Relaxed point defects in Be2Cu3B3Te8 (P-4)

Each is one defect in a periodic cell, named by the atoms that it adds and removes. Nearby atoms may have rearranged, and its site needn't be the most stable one. Unless it was free, the lattice is the bulk crystal's, which may come from another functional.

One interstitial H atom (B12Be8Cu12HTe32, charge +1), relaxed in HSE06:
65
Lattice="-11.2992 0 0 0 -11.2992 0 -5.6496 -5.6496 10.8422" pbc="T T T"
Be -5.626 -11.298 0.001
Be -2.795 -8.493 0.001
Be -2.801 -2.835 0.006
Te -9.707 -10.004 1.35
Te -9.734 -4.301 1.327
Te -4.072 -9.977 1.377
Te -7.193 -6.965 1.354
Te -1.536 -6.971 1.384
Te -4.062 -4.34 1.377
Te -7.187 -1.319 1.37
Te -1.551 -1.314 1.377
B -8.455 -11.314 2.739
B -2.816 -11.306 2.746
Cu -11.308 -8.566 2.666
Cu -5.649 -8.479 2.706
B -8.441 -5.599 2.663
Cu -11.29 -2.825 2.697
Cu -5.631 -2.833 2.694
B -2.806 -5.662 2.756
Te -9.946 -6.809 3.98
Te -9.86 -12.528 4.073
Te -4.212 -12.531 4.076
Te -12.727 -10.096 4.095
Te -7.057 -10.105 4.079
Te -4.213 -6.884 4.08
Te -12.701 -4.438 4.082
Te -7.072 -4.429 4.064
H -8.275 -7.168 4.705
B -11.289 -11.322 5.409
B -5.631 -11.321 5.43
Cu -14.116 -8.477 5.416
B -5.635 -5.661 5.407
Cu -14.103 -2.822 5.415
Cu -8.463 -2.826 5.401
Cu -8.503 -8.523 5.455
B -11.315 -5.632 5.499
Te -4.421 -4.226 6.74
Te -12.492 -12.739 6.762
Te -6.859 -12.744 6.752
Te -10.09 -9.889 6.771
Te -4.414 -9.885 6.754
Te -12.512 -7.094 6.77
Te -6.84 -7.079 6.782
Te -10.053 -4.216 6.768
B -11.28 -14.137 8.111
B -5.633 -14.139 8.09
Cu -14.11 -11.317 8.112
Cu -8.46 -11.317 8.111
B -11.285 -8.477 8.114
B -5.631 -8.518 8.104
Cu -14.127 -5.653 8.111
Cu -8.469 -5.663 8.127
Te -12.608 -15.405 9.458
Te -6.953 -15.402 9.456
Te -15.614 -12.877 9.455
Te -9.955 -12.87 9.468
Te -12.606 -9.755 9.455
Te -6.965 -9.759 9.465
Te -15.621 -7.228 9.45
Te -9.963 -7.222 9.474
Be -14.103 -14.134 10.827
Be -16.93 -11.313 10.821
Be -11.265 -11.301 10.832
Be -14.087 -8.465 10.819
Be -16.937 -5.668 10.829

One interstitial H atom (B12Be8Cu12HTe32, atomic moments summing to 0.7 μB), relaxed in HSE06:
65
Lattice="-11.2992 0 0 0 -11.2992 0 -5.6496 -5.6496 10.8422" pbc="T T T"
Be -5.648 -11.28 0.036
Be -8.481 -8.491 0.005
Be -2.861 -8.48 0.04
Be -0.014 -5.651 0.004
Be -2.831 -2.83 0.006
Be -11.3 -0.014 0.019
Te -7.252 -6.908 1.319
Te -9.729 -10.009 1.394
Te -1.574 -6.966 1.388
Te -9.76 -4.299 1.352
Te -4.093 -4.338 1.377
Te -7.216 -1.358 1.354
Te -1.611 -1.286 1.377
Te -4.173 -9.909 1.472
B -8.515 -11.416 2.736
Cu -11.314 -8.497 2.701
B -8.5 -5.614 2.719
Cu -11.361 -2.83 2.676
Cu -5.659 -2.844 2.713
B -2.864 -11.28 2.768
B -2.826 -5.649 2.762
Cu -5.917 -8.334 2.945
H -7.034 -7.608 4.049
Te -9.903 -6.847 4.047
Te -9.922 -12.589 4.082
Te -4.204 -12.574 4.097
Te -7.089 -10.304 4.103
Te -12.732 -10.086 4.091
Te -4.213 -6.852 4.12
Te -12.733 -4.429 4.088
Te -7.076 -4.446 4.093
Cu -8.17 -8.294 5.136
B -11.275 -11.295 5.423
Cu -14.124 -8.487 5.427
B -11.311 -5.654 5.427
Cu -8.475 -2.842 5.42
Cu -14.088 -14.126 5.452
B -5.623 -11.409 5.464
B -5.626 -5.628 5.469
Te -10.023 -9.778 6.651
Te -6.879 -12.771 6.795
Te -12.49 -12.717 6.769
Te -4.453 -9.886 6.753
Te -12.524 -7.079 6.76
Te -6.842 -7.038 6.824
Te -10.09 -4.225 6.764
Te -4.427 -4.191 6.789
B -11.294 -14.128 8.112
B -5.673 -14.146 8.148
Cu -14.143 -11.317 8.111
Cu -8.506 -11.261 8.061
B -11.273 -8.474 8.07
B -5.648 -8.492 8.12
Cu -14.128 -5.653 8.124
Cu -8.503 -5.647 8.153
Te -9.963 -12.85 9.448
Te -12.602 -9.758 9.416
Te -12.623 -15.394 9.474
Te -6.994 -15.409 9.511
Te -15.642 -12.87 9.483
Te -6.989 -9.75 9.464
Te -15.622 -7.224 9.471
Te -9.991 -7.212 9.485
Be -11.287 -11.291 10.809
Be -14.101 -8.506 10.805

One interstitial H atom (B12Be8Cu12HTe32, charge -1), relaxed in HSE06:
65
Lattice="-11.2992 0 0 0 -11.2992 0 -5.6496 -5.6496 10.8422" pbc="T T T"
Be -11.258 -5.657 0
Te -9.767 -10.002 1.305
Te -4.074 -10.027 1.343
Te -1.568 -6.953 1.348
Te -4.08 -4.338 1.346
Te -7.175 -1.288 1.292
Te -7.196 -6.983 1.366
Te -9.681 -4.323 1.352
Te -1.551 -1.337 1.362
Cu -11.329 -8.468 2.632
Cu -5.666 -2.819 2.617
B -2.817 -11.323 2.743
Cu -5.621 -8.498 2.671
B -8.455 -5.664 2.741
B -2.813 -5.647 2.715
Cu -11.266 -2.836 2.683
B -9.081 -10.641 3.364
H -9.716 -9.85 3.987
Te -4.226 -12.557 4.056
Te -12.71 -10.119 4.07
Te -7.026 -10.047 4.128
Te -9.845 -6.909 4.07
Te -4.199 -6.881 4.055
Te -12.697 -4.451 4.052
Te -7.045 -4.436 4.053
Te -9.936 -12.511 4.157
B -5.631 -11.329 5.416
Cu -14.1 -8.491 5.378
B -11.279 -5.688 5.394
B -5.613 -5.654 5.399
Cu -2.814 -2.853 5.369
Cu -8.451 -2.834 5.387
B -11.368 -11.384 5.492
Cu -8.414 -8.426 5.507
Te -6.842 -12.757 6.744
Te -10.082 -9.907 6.745
Te -4.41 -9.878 6.731
Te -12.494 -7.111 6.738
Te -10.086 -4.223 6.716
Te -4.404 -4.225 6.742
Te -12.577 -12.784 6.795
Te -6.805 -7.037 6.784
B -11.307 -14.166 8.097
B -5.628 -14.149 8.094
Cu -14.155 -11.321 8.109
Cu -8.463 -11.328 8.097
B -11.264 -8.519 8.081
B -5.607 -8.488 8.09
Cu -14.113 -5.681 8.1
Cu -8.471 -5.63 8.073
Te -6.955 -15.42 9.448
Te -9.958 -12.907 9.443
Te -12.588 -9.811 9.409
Te -6.936 -9.775 9.436
Te -9.903 -7.257 9.392
Te -12.587 -15.453 9.464
Te -15.61 -12.89 9.47
Te -15.568 -7.273 9.469
Be -14.09 -14.166 10.839
Be -8.45 -14.161 10.837
Be -11.269 -11.332 10.816
Be -13.964 -8.499 10.83
Be -8.437 -8.511 10.814
Be -11.251 -5.793 10.804
Be -16.925 -5.706 10.812

One interstitial H atom (B12Be8Cu12HTe32, charge -2, atomic moments summing to 0.5 μB), relaxed in HSE06:
65
Lattice="-11.2992 0 0 0 -11.2992 0 -5.6496 -5.6496 10.8422" pbc="T T T"
Te -9.751 -9.992 1.311
Te -4.066 -10.032 1.34
Te -7.149 -6.979 1.339
Te -1.562 -6.95 1.348
Te -7.169 -1.291 1.283
Te -1.51 -1.333 1.34
Te -9.67 -4.332 1.354
Te -4.068 -4.331 1.351
Cu -11.315 -8.461 2.632
Cu -5.651 -2.812 2.62
B -2.798 -11.34 2.724
Cu -5.618 -8.517 2.678
B -8.431 -5.685 2.721
B -2.814 -5.65 2.721
Cu -11.261 -2.856 2.691
B -9.079 -10.641 3.372
Te -4.215 -12.536 4.042
H -9.724 -9.855 3.99
Te -7.039 -4.435 4.037
Te -12.705 -10.121 4.058
Te -7.035 -10.054 4.144
Te -9.836 -6.886 4.051
Te -4.204 -6.883 4.06
Te -12.702 -4.466 4.062
Te -9.935 -12.518 4.16
B -5.654 -11.357 5.447
Cu -2.819 -8.52 5.37
B -11.3 -5.72 5.428
B -5.619 -5.652 5.398
Cu -8.469 -2.869 5.385
Cu -2.816 -2.843 5.352
B -11.368 -11.383 5.488
Cu -8.42 -8.408 5.495
Te -10.089 -9.896 6.739
Te -4.425 -9.87 6.735
Te -10.106 -4.217 6.724
Te -4.406 -4.215 6.732
Te -12.584 -12.775 6.793
Te -6.902 -12.779 6.764
Te -12.555 -7.139 6.76
Te -6.805 -7.034 6.786
B -5.655 -14.155 8.091
B -11.294 -14.146 8.093
Cu -14.165 -11.314 8.11
Cu -8.473 -11.307 8.108
B -11.29 -8.523 8.082
B -5.588 -8.473 8.093
Cu -14.121 -5.659 8.11
Cu -8.477 -5.621 8.071
Te -9.956 -12.895 9.446
Te -12.586 -9.822 9.419
Te -6.928 -9.767 9.434
Te -9.905 -7.261 9.384
Te -12.576 -15.441 9.46
Te -6.957 -15.425 9.462
Te -15.618 -12.897 9.462
Te -15.564 -7.258 9.474
Be -14.075 -14.155 10.838
Be -8.454 -14.155 10.837
Be -16.9 -11.304 10.838
Be -11.246 -11.327 10.823
Be -13.968 -8.5 10.825
Be -8.423 -8.502 10.816
Be -11.245 -5.791 10.796
Be -16.905 -5.699 10.82

One interstitial H atom (B12Be8Cu12HTe32, charge -3), relaxed in HSE06:
65
Lattice="-11.2992 0 0 0 -11.2992 0 -5.6496 -5.6496 10.8422" pbc="T T T"
Be -5.654 -5.613 0.057
Be -6.049 -10.612 0.645
Te -1.364 -1.363 1.186
Te -9.711 -10.007 1.369
Te -3.805 -9.986 1.37
H -6.87 -9.779 1.383
Te -7.181 -6.941 1.401
Te -1.515 -6.927 1.362
Te -9.689 -4.309 1.355
Te -4.056 -4.289 1.38
Te -7.194 -1.313 1.429
Cu -5.831 -8.93 2.484
B -2.547 -11.423 2.608
Cu -11.243 -8.462 2.688
B -2.832 -5.665 2.749
B -8.427 -5.611 2.749
Cu -11.312 -2.893 2.685
B -8.524 -11.37 2.807
Cu -5.529 -2.733 2.796
Te -12.632 -10.105 4.022
Te -4.279 -6.924 4.011
Te -9.926 -12.596 4.096
Te -4.206 -12.252 4.051
Te -9.862 -6.815 4.074
Te -12.767 -4.419 4.091
Te -7.023 -4.383 4.074
Te -7.176 -10.186 4.22
Cu -2.918 -14.014 5.283
Cu -2.903 -8.592 5.33
B -11.285 -11.313 5.418
Cu -8.497 -8.432 5.42
B -11.342 -5.665 5.427
B -5.611 -5.656 5.395
Cu -8.51 -2.896 5.426
B -5.86 -11.485 5.618
Te -12.544 -12.726 6.715
Te -4.533 -9.933 6.738
Te -12.558 -7.157 6.688
Te -6.837 -7.066 6.75
Te -4.433 -4.169 6.704
Te -10.073 -9.885 6.759
Te -10.115 -4.251 6.782
Te -7.101 -12.807 6.953
Cu -14.09 -5.628 8.001
B -5.696 -14.152 8.108
B -11.318 -14.103 8.083
Cu -14.159 -11.304 8.093
B -11.289 -8.51 8.082
B -5.596 -8.478 8.078
Cu -8.504 -5.712 8.139
Cu -8.569 -11.255 8.269
Te -12.661 -15.361 9.399
Te -15.531 -7.206 9.379
Te -6.946 -15.442 9.462
Te -15.655 -12.868 9.465
Te -10.046 -12.874 9.541
Te -12.622 -9.769 9.452
Te -6.925 -9.737 9.465
Te -10.039 -7.247 9.467
Be -14.108 -14.107 10.834
Be -8.394 -14.093 10.807
Be -16.914 -11.273 10.834
Be -8.448 -8.463 10.763
Be -14.066 -8.444 10.826
Be -16.833 -5.675 10.765
